Relaxed structures from a DFT study of these cases:
- O in place of one Ti atom 2.2 Å below the TiN(100) surface
- O in place of one Ti atom 4.2 Å below the TiN(100) surface

They can include metastable forms, forms that only their symmetry keeps from distorting, and reference structures, such as a clean host or a free molecule. Many lattices were held, and may come from another functional. Learned potentials proposed many of the starting structures, and made any amorphous part.

A slab (48 N, 1 O and 47 Ti atoms), relaxed in rev-vdW-DF2 with the first 32 atoms held:
96
Lattice="8.4645 0 0 0 8.4645 0 0 0 24.1" pbc="T T F"
N 0 0 5.5
Ti 2.116 0 5.5
N 4.232 0 5.5
Ti 6.348 0 5.5
Ti 0 2.116 5.5
N 2.116 2.116 5.5
Ti 4.232 2.116 5.5
N 6.348 2.116 5.5
N 0 4.232 5.5
Ti 2.116 4.232 5.5
N 4.232 4.232 5.5
Ti 6.348 4.232 5.5
Ti 0 6.348 5.5
N 2.116 6.348 5.5
Ti 4.232 6.348 5.5
N 6.348 6.348 5.5
Ti 0 0 7.616
N 2.116 0 7.616
Ti 4.232 0 7.616
N 6.348 0 7.616
N 0 2.116 7.616
Ti 2.116 2.116 7.616
N 4.232 2.116 7.616
Ti 6.348 2.116 7.616
Ti 0 4.232 7.616
N 2.116 4.232 7.616
Ti 4.232 4.232 7.616
N 6.348 4.232 7.616
N 0 6.348 7.616
Ti 2.116 6.348 7.616
N 4.232 6.348 7.616
Ti 6.348 6.348 7.616
Ti 2.12 -0.001 9.728
Ti 6.345 0.004 9.721
Ti 0.002 2.114 9.724
N 2.116 2.115 9.741
Ti 4.231 2.12 9.725
N 6.349 2.116 9.737
Ti 2.118 4.232 9.735
N 4.234 4.233 9.74
Ti 6.348 4.23 9.731
N 8.462 4.235 9.738
N 2.117 6.348 9.738
Ti 4.223 6.344 9.724
N 6.348 6.35 9.699
Ti 0.01 6.35 9.722
N 4.234 8.463 9.741
N 8.463 8.462 9.741
N 6.348 0.003 11.827
N 4.234 2.121 11.817
N 8.461 2.115 11.814
N 2.117 4.234 11.825
N 6.346 4.232 11.826
N 0.005 6.347 11.828
N 4.231 6.35 11.847
Ti 6.353 6.346 11.773
N 2.118 8.46 11.826
Ti 2.112 2.117 11.881
Ti 6.351 2.12 11.852
Ti 4.239 4.235 11.865
Ti 8.454 4.233 11.866
Ti 2.117 6.344 11.857
Ti 4.237 8.461 11.886
Ti 8.46 8.462 11.876
Ti 0.009 2.112 13.915
Ti 4.217 2.116 13.919
Ti 2.12 4.238 13.933
Ti 6.332 4.33 13.936
Ti 8.385 6.348 13.949
N 6.343 6.351 13.888
Ti 2.117 8.446 13.94
N 4.238 0.003 13.971
N 2.112 2.112 13.972
N 6.352 2.12 13.952
N 4.236 4.233 14.001
N 8.45 4.238 13.968
N 2.117 6.345 13.982
Ti 4.303 6.348 13.975
Ti 6.35 8.369 13.951
N 8.46 8.454 13.979
Ti 4.3 0.081 15.933
Ti 2.066 2.125 15.938
Ti 6.395 2.122 15.92
Ti 8.393 4.286 15.931
Ti 8.422 8.402 15.947
N 6.35 0.123 16.031
N 6.331 4.148 16.048
N 2.043 4.197 16.042
Ti 4.327 4.205 16.019
Ti 2.108 6.302 16.02
N 0.119 6.354 16.035
N 4.237 6.463 16.04
N 2.117 0.001 16.117
N 8.449 2.118 16.094
N 4.239 2.162 16.11
O 3.762 5.813 17.227

A slab (48 N, 1 O and 47 Ti atoms), relaxed in rev-vdW-DF2 with the first 32 atoms held:
96
Lattice="8.4645 0 0 0 8.4645 0 0 0 24.1" pbc="T T F"
N 0 0 5.5
Ti 2.116 0 5.5
N 4.232 0 5.5
Ti 6.348 0 5.5
Ti 0 2.116 5.5
N 2.116 2.116 5.5
Ti 4.232 2.116 5.5
N 6.348 2.116 5.5
N 0 4.232 5.5
Ti 2.116 4.232 5.5
N 4.232 4.232 5.5
Ti 6.348 4.232 5.5
Ti 0 6.348 5.5
N 2.116 6.348 5.5
Ti 4.232 6.348 5.5
N 6.348 6.348 5.5
Ti 0 0 7.616
N 2.116 0 7.616
Ti 4.232 0 7.616
N 6.348 0 7.616
N 0 2.116 7.616
Ti 2.116 2.116 7.616
N 4.232 2.116 7.616
Ti 6.348 2.116 7.616
Ti 0 4.232 7.616
N 2.116 4.232 7.616
Ti 4.232 4.232 7.616
N 6.348 4.232 7.616
N 0 6.348 7.616
Ti 2.116 6.348 7.616
N 4.232 6.348 7.616
Ti 6.348 6.348 7.616
Ti 2.115 0.001 9.727
Ti 6.349 0.006 9.727
Ti 0.001 2.115 9.728
N 2.117 2.117 9.747
Ti 4.231 2.112 9.735
N 6.347 2.117 9.741
Ti 2.112 4.231 9.735
N 4.234 4.234 9.715
Ti 6.353 4.227 9.734
N 8.463 4.235 9.741
Ti 0.006 6.349 9.727
N 2.117 6.347 9.741
N 6.348 6.348 9.706
Ti 4.227 6.353 9.734
N 4.235 8.463 9.741
N 8.463 8.463 9.744
N 6.347 0.002 11.833
N 4.235 2.12 11.829
N 8.461 2.117 11.827
N 2.12 4.235 11.829
Ti 4.239 4.239 11.815
N 6.347 4.228 11.842
N 0.002 6.347 11.833
N 4.228 6.347 11.842
Ti 6.345 6.345 11.787
N 2.117 8.461 11.827
Ti 2.116 2.116 11.892
Ti 6.346 2.119 11.863
Ti 8.459 4.238 11.874
Ti 2.119 6.346 11.863
Ti 4.238 8.459 11.874
Ti 8.46 8.46 11.886
Ti 2.118 0.015 13.942
Ti 0.014 2.118 13.942
Ti 4.225 2.172 13.943
Ti 2.172 4.225 13.943
N 6.338 6.338 13.908
N 2.121 2.121 13.988
N 6.35 2.116 13.966
N 4.236 4.236 13.956
N 8.455 4.237 13.992
Ti 6.297 4.309 13.981
Ti 4.309 6.298 13.981
Ti 8.373 6.345 13.959
N 2.116 6.35 13.966
Ti 6.345 8.373 13.959
N 4.236 8.456 13.992
N 8.457 8.457 13.984
Ti 6.343 2.122 15.937
Ti 2.122 6.342 15.937
N 6.351 0.104 16.039
Ti 2.136 2.136 15.964
N 6.407 4.108 16.029
Ti 8.399 4.296 15.96
N 0.103 6.352 16.039
N 4.108 6.407 16.029
Ti 4.296 8.399 15.96
Ti 8.398 8.397 15.955
N 2.115 0.007 16.087
N 0.006 2.116 16.087
N 4.238 2.109 16.075
N 2.109 4.239 16.075
Ti 4.322 4.322 16.543
O 4.314 4.314 18.194

A slab (48 N, 1 O and 47 Ti atoms), relaxed in rev-vdW-DF2 with the first 32 atoms held:
96
Lattice="8.4645 0 0 0 8.4645 0 0 0 24.1" pbc="T T F"
N 0 0 5.5
Ti 2.116 0 5.5
N 4.232 0 5.5
Ti 6.348 0 5.5
Ti 0 2.116 5.5
N 2.116 2.116 5.5
Ti 4.232 2.116 5.5
N 6.348 2.116 5.5
N 0 4.232 5.5
Ti 2.116 4.232 5.5
N 4.232 4.232 5.5
Ti 6.348 4.232 5.5
Ti 0 6.348 5.5
N 2.116 6.348 5.5
Ti 4.232 6.348 5.5
N 6.348 6.348 5.5
Ti 0 0 7.616
N 2.116 0 7.616
Ti 4.232 0 7.616
N 6.348 0 7.616
N 0 2.116 7.616
Ti 2.116 2.116 7.616
N 4.232 2.116 7.616
Ti 6.348 2.116 7.616
Ti 0 4.232 7.616
N 2.116 4.232 7.616
Ti 4.232 4.232 7.616
N 6.348 4.232 7.616
N 0 6.348 7.616
Ti 2.116 6.348 7.616
N 4.232 6.348 7.616
Ti 6.348 6.348 7.616
N 0 0.003 9.741
Ti 2.118 0.002 9.727
N 4.232 0.003 9.737
Ti 6.347 0.002 9.727
Ti 0 2.116 9.745
N 2.119 2.116 9.737
Ti 4.232 2.116 9.689
N 6.345 2.116 9.737
N 0 4.229 9.741
Ti 2.118 4.231 9.727
N 4.232 4.229 9.737
Ti 6.347 4.231 9.727
Ti 0 6.348 9.74
N 2.119 6.348 9.741
Ti 4.232 6.348 9.745
N 6.346 6.348 9.741
N 2.12 0.004 11.816
N 6.345 0.004 11.816
N 0 2.116 11.816
N 4.232 2.116 11.771
N 2.12 4.228 11.816
N 6.345 4.228 11.816
N 0 6.348 11.812
N 4.232 6.348 11.816
Ti 0 0.004 11.87
Ti 4.232 0.054 11.895
Ti 2.171 2.116 11.895
Ti 6.294 2.116 11.895
Ti 0 4.228 11.87
Ti 4.232 4.178 11.895
Ti 2.12 6.348 11.87
Ti 6.344 6.348 11.87
Ti 2.159 0.043 13.911
Ti 6.306 0.042 13.911
Ti 0 2.116 13.886
Ti 2.159 4.19 13.911
Ti 6.306 4.19 13.911
Ti 0 6.348 13.9
Ti 4.232 6.348 13.886
N 0 0.005 13.966
N 2.072 2.116 13.972
N 6.392 2.116 13.972
N 0 4.227 13.966
N 4.232 4.276 13.972
N 2.121 6.348 13.966
N 6.343 6.348 13.967
N 4.232 8.421 13.972
O 4.233 2.116 15.516
Ti 0 0.009 15.927
Ti 4.232 0.016 15.948
Ti 2.132 2.116 15.948
Ti 6.334 2.116 15.947
Ti 0 4.223 15.927
Ti 4.232 4.217 15.948
Ti 2.125 6.348 15.927
Ti 6.339 6.348 15.927
N 2.118 0.002 16.077
N 6.346 0.003 16.077
N 0 2.116 16.099
N 2.118 4.23 16.077
N 6.346 4.23 16.077
N 0 6.348 16.1
N 4.232 6.348 16.099
N 4.228 2.116 17.006

A slab (48 N, 1 O and 47 Ti atoms), relaxed in rev-vdW-DF2 with the first 32 atoms held:
96
Lattice="8.4645 0 0 0 8.4645 0 0 0 24.1" pbc="T T F"
N 0 0 5.5
Ti 2.116 0 5.5
N 4.232 0 5.5
Ti 6.348 0 5.5
Ti 0 2.116 5.5
N 2.116 2.116 5.5
Ti 4.232 2.116 5.5
N 6.348 2.116 5.5
N 0 4.232 5.5
Ti 2.116 4.232 5.5
N 4.232 4.232 5.5
Ti 6.348 4.232 5.5
Ti 0 6.348 5.5
N 2.116 6.348 5.5
Ti 4.232 6.348 5.5
N 6.348 6.348 5.5
Ti 0 0 7.616
N 2.116 0 7.616
Ti 4.232 0 7.616
N 6.348 0 7.616
N 0 2.116 7.616
Ti 2.116 2.116 7.616
N 4.232 2.116 7.616
Ti 6.348 2.116 7.616
Ti 0 4.232 7.616
N 2.116 4.232 7.616
Ti 4.232 4.232 7.616
N 6.348 4.232 7.616
N 0 6.348 7.616
Ti 2.116 6.348 7.616
N 4.232 6.348 7.616
Ti 6.348 6.348 7.616
N 4.236 0.015 9.735
Ti 6.361 0.009 9.734
N 2.108 2.085 9.724
Ti 4.22 2.126 9.746
N 6.339 2.125 9.743
Ti 8.456 2.104 9.734
Ti 6.338 4.244 9.746
N 8.449 4.228 9.735
Ti 2.092 4.266 9.731
N 2.129 6.336 9.686
Ti 4.199 6.372 9.731
N 6.379 6.356 9.724
N 4.213 4.251 9.758
Ti 0.062 6.348 9.788
Ti 2.117 8.403 9.788
N 0.01 8.455 9.753
N 1.975 3.969 11.694
N 4.496 6.49 11.694
N 2.119 0.01 11.837
N 6.366 0.03 11.82
N 8.434 2.098 11.82
N 4.213 2.163 11.82
N 6.302 4.251 11.82
N 8.455 6.345 11.838
Ti 2.108 2.071 11.878
Ti 6.329 2.135 11.878
Ti 0.015 4.269 11.866
Ti 4.081 4.383 11.877
Ti 6.393 6.356 11.878
Ti 0.054 8.41 11.896
Ti 4.195 8.449 11.866
O 2.807 5.657 12.63
Ti 2.081 -0.001 13.935
Ti 6.321 0.021 13.919
Ti 4.202 2.117 13.914
Ti 8.443 2.143 13.919
Ti 6.347 4.262 13.914
Ti 2.079 4.381 13.873
Ti 0 6.383 13.935
Ti 4.084 6.385 13.873
N 4.198 0.004 13.978
N 8.439 0.025 14.005
N 6.323 2.142 13.974
N 2.088 2.171 13.998
N 4.241 4.223 14.027
N 8.46 4.266 13.978
N 6.294 6.376 13.998
N 1.978 6.487 14.399
Ti 6.31 2.155 15.946
Ti 4.201 0.037 15.963
Ti 8.408 0.056 15.983
Ti 2.091 2.156 15.96
Ti 4.201 4.262 15.969
Ti 8.428 4.263 15.963
Ti 6.308 6.373 15.96
N 6.304 0.037 16.124
N 4.199 2.157 16.116
N 8.427 2.16 16.124
N 2.079 4.256 16.134
N 6.307 4.265 16.116
N 4.208 6.386 16.134
N 2.077 0.072 16.2
Ti 2.052 6.413 16.212
N 8.393 6.387 16.2
